Relaxed structures from a DFT study of an adatom of Cu on free-standing monolayer 2H-MoS2

They can include metastable forms and reference structures, such as a clean host or a free molecule. Learned potentials proposed many of the starting structures, and made any amorphous part.

A slab (CuMo36S72, charge -1), relaxed in r2SCAN+rVV10:
109
Lattice="19.0338 0 0 -9.5169 16.4837 0 0 0 19" pbc="T T F"
S 0 1.81 7.246
S 3.172 1.828 7.215
S 6.344 1.831 7.209
S 9.517 1.83 7.206
S 12.69 1.831 7.208
S 15.862 1.828 7.214
S -1.581 4.569 7.222
S 1.583 4.568 7.222
S 4.756 4.58 7.209
S 7.931 4.578 7.205
S 11.104 4.578 7.205
S 14.279 4.58 7.209
S -3.17 7.327 7.215
S 0 7.324 7.217
S 3.171 7.326 7.214
S 6.341 7.327 7.207
S 9.518 7.325 7.207
S 12.693 7.327 7.209
S -4.765 10.081 7.222
S -1.587 10.073 7.217
S 1.587 10.073 7.216
S 4.765 10.081 7.22
S 7.934 10.075 7.211
S 11.102 10.074 7.212
S -6.364 12.831 7.246
S -3.183 12.821 7.222
S 0 12.818 7.215
S 3.183 12.822 7.22
S 6.364 12.832 7.242
S -4.761 15.568 7.214
S -1.586 15.563 7.209
S 1.586 15.564 7.208
S 4.763 15.57 7.213
S 9.517 12.844 7.254
S -7.951 15.557 7.255
S 7.951 15.557 7.251
Mo 3.179 0.002 8.761
Mo 6.35 0 8.765
Mo 9.518 -0.001 8.764
Mo 12.685 0.001 8.763
Mo 15.858 0.003 8.76
Mo 1.594 2.739 8.784
Mo 7.932 2.747 8.762
Mo 11.102 2.747 8.761
Mo 17.441 2.74 8.783
Mo 4.762 2.751 8.765
Mo 14.272 2.751 8.764
Mo -3.172 5.494 8.77
Mo 0.001 5.495 8.775
Mo 3.173 5.494 8.769
Mo 6.345 5.494 8.763
Mo 9.517 5.492 8.761
Mo 12.69 5.494 8.763
Mo -4.758 8.242 8.769
Mo -1.585 8.242 8.772
Mo 1.586 8.242 8.771
Mo 4.759 8.242 8.768
Mo 7.929 8.237 8.763
Mo 11.105 8.237 8.764
Mo -3.171 10.988 8.776
Mo 0.001 10.988 8.772
Mo 3.172 10.988 8.774
Mo 6.356 10.987 8.779
Mo 9.518 10.982 8.757
Mo 12.679 10.986 8.782
Mo -4.761 13.746 8.783
Mo -1.586 13.735 8.77
Mo 1.587 13.736 8.769
Mo 4.762 13.747 8.78
Mo 7.939 13.744 8.832
Mo 11.093 13.742 8.834
Mo 9.515 16.474 8.833
S 3.188 1.831 10.333
S 6.349 1.833 10.317
S 9.517 1.834 10.319
S 12.685 1.833 10.316
S 15.847 1.833 10.333
S -1.589 4.579 10.329
S 1.59 4.579 10.329
S 4.762 4.58 10.323
S 7.934 4.577 10.318
S 11.101 4.577 10.318
S 14.273 4.579 10.323
S -3.173 7.325 10.325
S 0.001 7.328 10.33
S 3.174 7.325 10.324
S 6.346 7.323 10.322
S 9.517 7.321 10.315
S 12.689 7.323 10.323
S -4.76 10.07 10.329
S -1.583 10.072 10.331
S 1.585 10.072 10.33
S 4.761 10.071 10.326
S 7.938 10.06 10.33
S 11.096 10.059 10.333
S -3.17 12.823 10.329
S 0.001 12.821 10.325
S 3.172 12.823 10.327
S -4.749 15.579 10.334
S -1.583 15.569 10.323
S 1.585 15.569 10.323
S 4.75 15.579 10.331
S 0 1.851 10.357
S -6.328 12.81 10.356
S 6.328 12.811 10.354
S 9.516 12.823 10.433
S -7.933 15.567 10.434
S 7.932 15.567 10.431
Cu 9.514 14.655 11.795

A slab (CuMo36S72, charge -1), relaxed in r2SCAN+rVV10:
109
Lattice="19.0338 0 0 -9.5169 16.4837 0 0 0 19" pbc="T T F"
S 0 1.826 7.349
S 3.173 1.831 7.324
S 6.343 1.833 7.322
S 9.517 1.831 7.313
S 12.691 1.833 7.322
S 15.861 1.831 7.324
S -1.586 4.569 7.331
S 1.586 4.569 7.331
S 4.759 4.575 7.322
S 7.93 4.578 7.313
S 11.103 4.578 7.312
S 14.274 4.575 7.322
S -3.171 7.326 7.318
S 0 7.323 7.318
S 3.171 7.325 7.318
S 6.345 7.325 7.313
S 9.517 7.326 7.312
S 12.689 7.325 7.313
S -4.758 10.074 7.318
S -1.587 10.072 7.316
S 1.586 10.072 7.316
S 4.758 10.074 7.318
S 7.933 10.073 7.322
S 11.1 10.073 7.322
S -6.352 12.824 7.331
S -3.175 12.821 7.318
S 0 12.82 7.316
S 3.175 12.821 7.318
S 6.352 12.824 7.331
S 9.517 12.819 7.324
S -7.935 15.569 7.349
S -4.766 15.572 7.331
S -1.587 15.566 7.318
S 1.586 15.566 7.318
S 4.766 15.572 7.331
S 7.934 15.569 7.349
Mo 0 -0.001 8.893
Mo 3.176 0.026 8.89
Mo 6.349 -0.001 8.875
Mo 9.517 0.004 8.871
Mo 12.685 -0.001 8.875
Mo 15.857 0.026 8.89
Mo 1.611 2.737 8.889
Mo 4.754 2.744 8.881
Mo 7.938 2.749 8.87
Mo 11.096 2.749 8.87
Mo 14.28 2.744 8.881
Mo 17.423 2.737 8.889
Mo -3.175 5.498 8.875
Mo 0 5.5 8.882
Mo 3.174 5.498 8.875
Mo 6.35 5.499 8.87
Mo 9.517 5.494 8.867
Mo 12.684 5.499 8.87
Mo -1.582 8.243 8.872
Mo 1.582 8.243 8.872
Mo 4.763 8.238 8.871
Mo 7.929 8.234 8.87
Mo 11.105 8.234 8.87
Mo 14.271 8.239 8.871
Mo -6.343 10.985 8.874
Mo -3.169 10.991 8.872
Mo 0 10.988 8.87
Mo 3.169 10.991 8.872
Mo 6.342 10.984 8.875
Mo 9.517 10.993 8.881
Mo -4.753 13.732 8.882
Mo -1.587 13.731 8.872
Mo 1.587 13.731 8.872
Mo 4.753 13.733 8.882
Mo 7.952 13.719 8.889
Mo 11.082 13.719 8.889
S 6.354 1.834 10.428
S 9.517 1.832 10.427
S 12.68 1.834 10.428
S -1.591 4.586 10.432
S 1.591 4.586 10.432
S 4.765 4.585 10.428
S 7.933 4.58 10.424
S 11.1 4.58 10.424
S 14.268 4.585 10.428
S -3.172 7.329 10.426
S 0 7.332 10.43
S 3.172 7.329 10.426
S 6.346 7.325 10.427
S 9.517 7.322 10.424
S 12.688 7.325 10.427
S -4.756 10.071 10.426
S -1.585 10.073 10.427
S 1.585 10.073 10.427
S 4.755 10.071 10.426
S 7.928 10.063 10.428
S 11.105 10.063 10.428
S -6.34 12.812 10.432
S -3.167 12.817 10.43
S 0 12.819 10.427
S 3.167 12.817 10.43
S 6.34 12.812 10.432
S -4.749 15.567 10.432
S -1.583 15.565 10.426
S 1.583 15.565 10.426
S 4.749 15.568 10.432
S 3.191 1.842 10.458
S 15.842 1.842 10.458
S 0 1.874 10.496
S 9.517 12.798 10.458
S -7.894 15.546 10.496
S 7.894 15.546 10.496
Cu 0 -0.001 11.688

A slab (CuMo36S72, charge -1, net moment 2 μB), relaxed in r2SCAN+rVV10:
109
Lattice="19.0338 0 0 -9.5169 16.4837 0 0 0 19" pbc="T T F"
S 3.17 1.829 7.337
S 6.343 1.832 7.317
S 9.517 1.832 7.311
S 12.691 1.831 7.318
S 15.865 1.829 7.338
S -1.588 4.568 7.329
S 1.587 4.567 7.329
S 4.758 4.576 7.317
S 7.93 4.577 7.31
S 11.104 4.578 7.311
S 14.275 4.577 7.317
S -3.172 7.323 7.313
S 0 7.32 7.316
S 3.171 7.322 7.313
S 6.345 7.324 7.311
S 9.516 7.326 7.311
S 12.688 7.325 7.311
S -4.761 10.075 7.313
S -1.588 10.072 7.311
S 1.587 10.072 7.311
S 4.76 10.075 7.313
S 7.932 10.073 7.317
S 11.102 10.073 7.317
S -6.354 12.824 7.328
S -3.177 12.823 7.316
S 0 12.822 7.311
S 3.177 12.823 7.316
S 6.354 12.824 7.329
S 9.517 12.822 7.337
S -4.766 15.574 7.328
S -1.588 15.568 7.313
S 1.59 15.568 7.313
S 4.767 15.574 7.329
S 0 1.82 7.358
S -7.939 15.572 7.358
S 7.94 15.572 7.358
Mo 0 -0.001 8.913
Mo 3.18 0.008 8.896
Mo 6.349 0.001 8.872
Mo 9.517 -0.001 8.865
Mo 12.685 0.001 8.873
Mo 15.855 0.007 8.896
Mo 1.597 2.748 8.896
Mo 7.932 2.748 8.866
Mo 11.102 2.748 8.866
Mo 17.437 2.749 8.896
Mo 4.767 2.751 8.878
Mo 14.268 2.751 8.878
Mo 0 5.493 8.878
Mo 3.176 5.497 8.873
Mo 6.346 5.494 8.866
Mo 9.517 5.493 8.864
Mo 12.687 5.494 8.866
Mo 15.858 5.497 8.872
Mo -4.758 8.242 8.865
Mo -1.587 8.242 8.866
Mo 1.586 8.242 8.866
Mo 4.758 8.241 8.865
Mo 7.931 8.239 8.866
Mo 11.102 8.239 8.866
Mo -3.173 10.988 8.866
Mo 0 10.989 8.864
Mo 3.172 10.988 8.866
Mo 6.344 10.983 8.872
Mo 9.517 10.978 8.878
Mo 12.689 10.983 8.872
Mo -4.76 13.736 8.878
Mo -1.585 13.736 8.866
Mo 1.586 13.737 8.866
Mo 4.76 13.737 8.878
Mo 7.934 13.725 8.896
Mo 11.099 13.725 8.896
S 6.355 1.833 10.426
S 9.517 1.832 10.419
S 12.679 1.833 10.426
S -1.594 4.595 10.435
S 1.594 4.595 10.435
S 4.765 4.586 10.426
S 7.932 4.579 10.419
S 11.101 4.579 10.419
S 14.268 4.586 10.426
S -3.173 7.33 10.421
S -0.001 7.332 10.423
S 3.172 7.33 10.421
S 6.345 7.324 10.419
S 9.516 7.323 10.419
S 12.688 7.325 10.419
S -4.755 10.07 10.421
S -1.586 10.073 10.418
S 1.585 10.073 10.418
S 4.754 10.07 10.421
S 7.927 10.062 10.426
S 11.106 10.062 10.426
S -6.334 12.805 10.435
S -3.167 12.817 10.422
S 0 12.82 10.418
S 3.167 12.817 10.423
S 6.334 12.804 10.435
S -4.74 15.566 10.435
S -1.582 15.565 10.421
S 1.582 15.566 10.421
S 4.741 15.566 10.435
S 3.19 1.841 10.45
S 15.844 1.841 10.45
S 0 1.886 10.498
S 9.517 12.799 10.45
S -7.883 15.539 10.497
S 7.883 15.539 10.497
Cu -9.516 16.482 11.69

A slab (CuMo36S72, charge -1), relaxed in HSE06:
109
Lattice="18.902 0 0 -9.451 16.3696 0 0 0 19" pbc="T T F"
S 9.451 1.818 7.246
S 7.875 4.547 7.245
S 11.027 4.547 7.245
S 6.3 7.276 7.247
S 9.451 7.276 7.245
S 12.602 7.276 7.246
S -1.575 10.003 7.25
S 1.576 10.003 7.25
S 0 12.732 7.25
S 0 1.817 7.279
S 3.154 1.821 7.257
S 6.3 1.819 7.254
S 12.603 1.819 7.254
S 15.748 1.821 7.257
S -1.575 4.539 7.265
S 1.576 4.539 7.265
S 4.726 4.546 7.255
S 14.177 4.546 7.254
S -3.148 7.276 7.251
S 0 7.274 7.253
S 3.149 7.276 7.252
S -4.724 10.005 7.251
S 4.724 10.005 7.251
S 7.877 10.004 7.254
S 11.025 10.004 7.254
S -6.307 12.736 7.265
S -3.151 12.732 7.253
S 3.152 12.732 7.253
S 6.308 12.736 7.265
S 9.451 12.728 7.257
S -7.877 15.461 7.279
S -4.732 15.464 7.265
S -1.575 15.458 7.251
S 1.576 15.458 7.251
S 4.733 15.464 7.265
S 7.878 15.461 7.278
Mo 0 0 8.819
Mo 3.157 0.029 8.813
Mo 6.306 -0.002 8.8
Mo 9.451 0.003 8.796
Mo 12.597 -0.002 8.8
Mo 15.746 0.028 8.813
Mo 1.603 2.719 8.813
Mo 4.724 2.727 8.804
Mo 7.882 2.73 8.794
Mo 11.02 2.73 8.794
Mo 14.178 2.727 8.804
Mo 17.299 2.719 8.813
Mo -3.151 5.461 8.8
Mo 0 5.463 8.808
Mo 3.152 5.461 8.8
Mo 6.305 5.461 8.794
Mo 9.451 5.457 8.791
Mo 12.597 5.461 8.794
Mo -1.572 8.187 8.798
Mo 1.573 8.187 8.798
Mo 4.728 8.183 8.796
Mo 7.875 8.179 8.794
Mo 11.028 8.179 8.794
Mo 14.174 8.183 8.796
Mo -6.297 10.909 8.8
Mo -3.147 10.914 8.798
Mo 0 10.913 8.796
Mo 3.147 10.914 8.798
Mo 6.297 10.91 8.8
Mo 9.451 10.915 8.804
Mo -4.719 13.638 8.807
Mo -1.574 13.637 8.798
Mo 1.575 13.637 8.798
Mo 4.72 13.638 8.807
Mo 7.898 13.622 8.813
Mo 11.005 13.622 8.813
S 6.31 1.821 10.344
S 9.451 1.82 10.343
S 12.592 1.821 10.344
S 7.878 4.548 10.34
S 11.024 4.548 10.34
S -1.58 4.553 10.348
S 1.58 4.553 10.348
S 4.732 4.554 10.344
S 14.17 4.554 10.344
S -3.15 7.279 10.344
S 0 7.283 10.348
S 3.15 7.279 10.344
S 6.302 7.275 10.343
S 9.451 7.273 10.34
S 12.601 7.275 10.343
S -4.722 10.002 10.344
S -1.574 10.004 10.345
S 1.574 10.004 10.345
S 4.723 10.002 10.344
S 7.873 9.994 10.344
S 11.03 9.994 10.344
S -6.297 12.725 10.348
S -3.143 12.728 10.348
S 0 12.73 10.345
S 3.144 12.728 10.348
S 6.298 12.725 10.348
S -4.718 15.461 10.348
S -1.572 15.458 10.344
S 1.573 15.458 10.344
S 4.718 15.461 10.348
S 0 1.848 10.402
S 3.173 1.832 10.374
S 15.729 1.832 10.373
S 9.451 12.706 10.374
S -7.85 15.445 10.402
S 7.851 15.445 10.402
Cu 0 -0.001 11.755

A slab (CuMo36S72, charge -2, net moment 1 μB), relaxed in r2SCAN+rVV10:
109
Lattice="19.0338 0 0 -9.5169 16.4837 0 0 0 19" pbc="T T F"
S 3.172 1.826 7.216
S 6.342 1.83 7.205
S 9.518 1.828 7.199
S 12.693 1.83 7.205
S 15.864 1.826 7.216
S -1.58 4.566 7.224
S 1.581 4.566 7.223
S 4.754 4.578 7.207
S 7.931 4.579 7.199
S 11.105 4.58 7.199
S 14.281 4.579 7.207
S -3.17 7.327 7.215
S 0.001 7.322 7.219
S 3.172 7.327 7.215
S 6.341 7.329 7.207
S 9.518 7.327 7.205
S 12.694 7.329 7.207
S -4.766 10.082 7.224
S -1.586 10.074 7.218
S 1.588 10.074 7.218
S 4.768 10.082 7.223
S 7.935 10.078 7.217
S 11.101 10.078 7.217
S -3.186 12.823 7.224
S 0.001 12.817 7.215
S 3.187 12.822 7.224
S -4.764 15.567 7.216
S -1.586 15.563 7.206
S 1.587 15.563 7.206
S 4.765 15.567 7.216
S 0.001 1.804 7.252
S -6.365 12.834 7.252
S 6.367 12.834 7.251
S 9.518 12.843 7.262
S -7.952 15.556 7.26
S 7.953 15.556 7.261
Mo 3.177 0.002 8.763
Mo 6.35 -0.001 8.761
Mo 9.518 -0.001 8.757
Mo 12.686 -0.001 8.761
Mo 15.858 0.002 8.763
Mo 1.596 2.737 8.784
Mo 7.933 2.748 8.753
Mo 11.102 2.748 8.753
Mo 17.44 2.737 8.784
Mo 4.762 2.75 8.761
Mo 14.274 2.75 8.761
Mo -3.171 5.493 8.767
Mo 0.001 5.493 8.775
Mo 3.173 5.492 8.767
Mo 6.346 5.494 8.757
Mo 9.518 5.492 8.753
Mo 12.69 5.494 8.757
Mo -4.758 8.242 8.767
Mo -1.585 8.242 8.771
Mo 1.586 8.242 8.77
Mo 4.76 8.242 8.767
Mo 7.93 8.237 8.761
Mo 11.106 8.237 8.761
Mo -3.171 10.988 8.775
Mo 0.001 10.988 8.77
Mo 3.173 10.988 8.774
Mo 6.356 10.987 8.784
Mo 9.517 10.983 8.763
Mo 12.679 10.987 8.785
Mo -4.762 13.748 8.784
Mo -1.586 13.737 8.767
Mo 1.587 13.737 8.766
Mo 4.764 13.748 8.784
Mo 7.942 13.742 8.84
Mo 11.093 13.743 8.84
Mo 9.518 16.469 8.84
S 3.192 1.833 10.332
S 6.351 1.835 10.309
S 9.518 1.834 10.308
S 12.684 1.835 10.309
S 15.844 1.834 10.332
S -1.589 4.579 10.326
S 1.591 4.579 10.326
S 4.763 4.578 10.316
S 7.935 4.577 10.308
S 11.1 4.577 10.308
S 14.272 4.578 10.316
S -3.174 7.325 10.32
S 0.001 7.326 10.326
S 3.176 7.325 10.32
S 6.346 7.322 10.316
S 9.518 7.317 10.309
S 12.69 7.321 10.316
S -4.759 10.068 10.326
S -1.582 10.072 10.327
S 1.584 10.072 10.326
S 4.761 10.068 10.326
S 7.938 10.057 10.331
S 11.097 10.057 10.331
S -3.169 12.824 10.326
S 0.001 12.821 10.32
S 3.171 12.824 10.325
S -4.747 15.58 10.332
S -1.581 15.571 10.316
S 1.583 15.571 10.316
S 4.748 15.58 10.332
S 0.001 1.85 10.358
S -6.326 12.811 10.358
S 6.327 12.811 10.358
S 9.517 12.815 10.435
S -7.927 15.57 10.435
S 7.929 15.57 10.434
Cu 9.518 14.652 11.801

A slab (CuMo36S72, charge -2, net moment 1 μB), relaxed in r2SCAN+rVV10:
109
Lattice="19.0338 0 0 -9.5169 16.4837 0 0 0 19" pbc="T T F"
S 3.171 1.83 7.335
S 6.343 1.833 7.317
S 9.518 1.832 7.31
S 12.693 1.833 7.317
S 15.865 1.83 7.336
S -1.586 4.568 7.329
S 1.588 4.568 7.329
S 4.759 4.576 7.317
S 7.931 4.579 7.31
S 11.104 4.578 7.31
S 14.276 4.575 7.317
S -3.171 7.323 7.313
S 0.001 7.319 7.316
S 3.173 7.323 7.313
S 6.346 7.326 7.31
S 9.518 7.326 7.31
S 12.69 7.326 7.311
S -4.76 10.074 7.313
S -1.586 10.072 7.311
S 1.588 10.073 7.311
S 4.762 10.075 7.313
S 7.934 10.075 7.317
S 11.101 10.075 7.317
S -6.353 12.825 7.329
S -3.178 12.824 7.316
S 0.001 12.822 7.311
S 3.179 12.824 7.316
S 6.355 12.826 7.329
S 9.518 12.823 7.336
S -4.767 15.574 7.328
S -1.588 15.569 7.313
S 1.589 15.569 7.313
S 4.768 15.574 7.329
S 0.001 1.818 7.362
S -7.942 15.574 7.362
S 7.943 15.575 7.362
Mo 0.001 0 8.918
Mo 3.18 0.011 8.893
Mo 6.349 0.002 8.869
Mo 9.518 0.001 8.862
Mo 12.686 0.002 8.87
Mo 15.856 0.011 8.894
Mo 1.6 2.747 8.893
Mo 7.934 2.748 8.863
Mo 11.102 2.748 8.863
Mo 17.435 2.747 8.894
Mo 4.765 2.75 8.875
Mo 14.271 2.75 8.876
Mo 0.001 5.493 8.876
Mo 3.177 5.496 8.869
Mo 6.347 5.496 8.863
Mo 9.518 5.494 8.861
Mo 12.688 5.496 8.863
Mo 15.858 5.496 8.87
Mo -4.759 8.241 8.863
Mo -1.585 8.241 8.863
Mo 1.587 8.241 8.863
Mo 4.76 8.241 8.862
Mo 7.931 8.24 8.863
Mo 11.104 8.239 8.863
Mo -3.172 10.989 8.863
Mo 0.001 10.989 8.861
Mo 3.173 10.989 8.863
Mo 6.346 10.984 8.87
Mo 9.518 10.983 8.875
Mo 12.69 10.984 8.87
Mo -4.758 13.737 8.876
Mo -1.586 13.736 8.863
Mo 1.587 13.736 8.863
Mo 4.76 13.737 8.876
Mo 7.938 13.725 8.894
Mo 11.097 13.725 8.894
S 3.192 1.842 10.446
S 6.355 1.835 10.421
S 9.518 1.832 10.414
S 12.68 1.835 10.421
S 15.843 1.842 10.446
S -1.593 4.595 10.43
S 1.595 4.595 10.43
S 4.767 4.585 10.421
S 7.934 4.58 10.413
S 11.101 4.58 10.413
S 14.269 4.585 10.421
S -3.173 7.33 10.416
S 0.001 7.331 10.418
S 3.175 7.33 10.416
S 6.346 7.326 10.414
S 9.518 7.323 10.413
S 12.689 7.326 10.415
S -4.754 10.07 10.416
S -1.584 10.074 10.413
S 1.586 10.074 10.413
S 4.756 10.07 10.416
S 7.93 10.063 10.421
S 11.106 10.063 10.421
S -6.333 12.806 10.43
S -3.167 12.818 10.418
S 0.001 12.819 10.413
S 3.168 12.818 10.418
S 6.335 12.806 10.43
S 9.518 12.799 10.446
S -4.74 15.566 10.43
S -1.581 15.567 10.416
S 1.582 15.567 10.416
S 4.741 15.566 10.43
S 0.001 1.888 10.492
S -7.881 15.539 10.492
S 7.882 15.539 10.492
Cu 0 0 11.69

A slab (CuMo36S72, charge -1, net moment 2 μB), relaxed in HSE06:
109
Lattice="18.902 0 0 -9.451 16.3696 0 0 0 19" pbc="T T F"
S 0 1.812 7.327
S 3.155 1.821 7.299
S 6.3 1.82 7.287
S 9.452 1.817 7.28
S 12.603 1.82 7.287
S 15.748 1.821 7.3
S -1.575 4.541 7.296
S 1.576 4.541 7.296
S 4.726 4.545 7.286
S 7.877 4.547 7.279
S 11.026 4.547 7.279
S 14.176 4.545 7.286
S -3.151 7.275 7.282
S 0 7.27 7.285
S 3.151 7.275 7.282
S 6.3 7.275 7.279
S 9.451 7.274 7.279
S 12.602 7.276 7.28
S -4.726 10.003 7.282
S -1.575 10.004 7.281
S 1.574 10.004 7.281
S 4.725 10.003 7.282
S 7.877 10.004 7.286
S 11.024 10.004 7.286
S -6.306 12.734 7.296
S -3.154 12.734 7.285
S 0 12.731 7.281
S 3.154 12.734 7.285
S 6.305 12.734 7.296
S 9.451 12.726 7.299
S -7.881 15.463 7.327
S -4.73 15.463 7.296
S -1.574 15.46 7.282
S 1.575 15.46 7.282
S 4.73 15.463 7.296
S 7.881 15.463 7.326
Mo 6.307 0 8.832
Mo 9.452 0.001 8.826
Mo 12.596 0 8.832
Mo 4.732 2.731 8.838
Mo 7.88 2.729 8.826
Mo 11.023 2.729 8.826
Mo 14.171 2.732 8.838
Mo -3.153 5.461 8.832
Mo 0 5.459 8.838
Mo 3.153 5.461 8.832
Mo 6.303 5.459 8.826
Mo 9.451 5.456 8.824
Mo 12.599 5.459 8.826
Mo -4.726 8.184 8.826
Mo -1.575 8.186 8.827
Mo 1.574 8.185 8.827
Mo 4.726 8.184 8.826
Mo 7.875 8.181 8.826
Mo 11.027 8.181 8.826
Mo -6.298 10.908 8.832
Mo -3.149 10.913 8.827
Mo 0 10.913 8.825
Mo 3.149 10.913 8.827
Mo 6.298 10.908 8.832
Mo 9.45 10.906 8.838
Mo -4.723 13.64 8.838
Mo -1.574 13.64 8.827
Mo 1.575 13.64 8.827
Mo 4.723 13.64 8.838
Mo 0 -0.001 8.87
Mo 3.168 0.019 8.852
Mo 15.735 0.019 8.852
Mo 1.602 2.733 8.851
Mo 17.302 2.733 8.852
Mo 7.884 13.616 8.851
Mo 11.017 13.616 8.852
S 3.176 1.833 10.4
S 6.311 1.821 10.377
S 9.452 1.818 10.372
S 12.592 1.821 10.377
S 15.727 1.833 10.4
S 0.001 1.872 10.43
S 7.879 4.549 10.37
S 11.023 4.549 10.37
S -1.582 4.564 10.384
S 1.582 4.564 10.384
S 4.733 4.554 10.376
S 14.169 4.555 10.377
S -3.153 7.281 10.373
S 0 7.281 10.375
S 3.152 7.281 10.373
S 6.3 7.275 10.371
S 9.451 7.271 10.37
S 12.602 7.276 10.371
S -4.722 9.999 10.373
S -1.573 10.005 10.371
S 1.573 10.004 10.371
S 4.721 9.998 10.373
S 7.873 9.993 10.376
S 11.028 9.993 10.376
S -6.289 12.717 10.384
S -3.145 12.729 10.376
S 0 12.729 10.371
S 3.145 12.728 10.375
S 6.289 12.717 10.383
S 9.45 12.702 10.399
S -7.83 15.433 10.43
S 7.83 15.432 10.43
S -4.707 15.457 10.384
S -1.568 15.459 10.374
S 1.569 15.459 10.374
S 4.708 15.457 10.384
Cu -0.001 0 11.721

A slab (CuMo36S72, charge -1), relaxed in HSE06:
109
Lattice="18.902 0 0 -9.451 16.3696 0 0 0 19" pbc="T T F"
S 3.149 1.812 7.127
S 6.299 1.818 7.119
S 9.451 1.817 7.114
S 12.603 1.818 7.119
S 15.753 1.811 7.127
S -1.572 4.536 7.132
S 1.572 4.536 7.132
S 4.722 4.548 7.119
S 7.875 4.548 7.114
S 11.028 4.548 7.115
S 14.18 4.548 7.119
S -3.149 7.276 7.125
S 0 7.274 7.127
S 3.149 7.276 7.125
S 6.298 7.278 7.119
S 9.451 7.277 7.119
S 12.604 7.278 7.12
S -4.733 10.012 7.132
S -1.576 10.004 7.127
S 1.577 10.004 7.127
S 4.733 10.012 7.132
S 7.882 10.008 7.127
S 11.021 10.008 7.127
S -3.161 12.734 7.132
S 0 12.73 7.125
S 3.161 12.734 7.132
S -4.732 15.463 7.127
S -1.576 15.457 7.119
S 1.577 15.457 7.119
S 4.732 15.463 7.127
S 0 1.799 7.153
S -6.318 12.742 7.154
S 6.318 12.742 7.153
S 9.451 12.756 7.155
S -7.897 15.448 7.155
S 7.897 15.448 7.154
Mo 3.149 -0.001 8.667
Mo 6.304 0.001 8.667
Mo 9.451 0 8.665
Mo 12.598 0.001 8.668
Mo 1.582 2.72 8.684
Mo 4.728 2.731 8.667
Mo 7.877 2.729 8.662
Mo 11.025 2.729 8.662
Mo 14.174 2.731 8.668
Mo 17.32 2.72 8.684
Mo -3.15 5.456 8.671
Mo 0 5.457 8.677
Mo 3.15 5.456 8.671
Mo 6.3 5.457 8.665
Mo 9.451 5.455 8.662
Mo 12.602 5.457 8.665
Mo -4.725 8.185 8.671
Mo -1.574 8.185 8.674
Mo 1.575 8.185 8.674
Mo 4.726 8.185 8.671
Mo 7.875 8.181 8.668
Mo 11.027 8.181 8.668
Mo -3.15 10.913 8.677
Mo 0 10.912 8.674
Mo 3.15 10.913 8.677
Mo 6.311 10.911 8.685
Mo 9.451 10.916 8.667
Mo 12.591 10.911 8.685
Mo -1.575 13.641 8.671
Mo 1.576 13.641 8.671
Mo 7.889 13.649 8.729
Mo 11.013 13.649 8.729
Mo -4.729 13.652 8.684
Mo 4.729 13.652 8.684
Mo 6.303 16.368 8.667
Mo 9.451 16.355 8.729
S 0 1.836 10.247
S 3.164 1.817 10.228
S 6.305 1.821 10.211
S 9.451 1.821 10.21
S 12.597 1.822 10.211
S 15.738 1.818 10.229
S -1.579 4.546 10.223
S 1.579 4.546 10.222
S 4.728 4.548 10.216
S 7.878 4.546 10.21
S 11.024 4.546 10.211
S 14.174 4.548 10.216
S -3.151 7.275 10.218
S 0 7.277 10.223
S 3.151 7.275 10.218
S 6.301 7.273 10.216
S 9.451 7.27 10.211
S 12.601 7.273 10.217
S -4.728 10.001 10.223
S -1.573 10.003 10.223
S 1.574 10.003 10.223
S 4.728 10.001 10.223
S 7.884 9.993 10.229
S 11.019 9.993 10.229
S -6.285 12.723 10.247
S -3.149 12.735 10.222
S 0 12.733 10.218
S 3.149 12.735 10.223
S 6.285 12.723 10.247
S -4.72 15.472 10.228
S -1.573 15.462 10.216
S 1.573 15.462 10.216
S 4.72 15.472 10.229
S 9.451 12.755 10.317
S -7.896 15.449 10.317
S 7.896 15.449 10.316
Cu 9.449 14.552 11.886
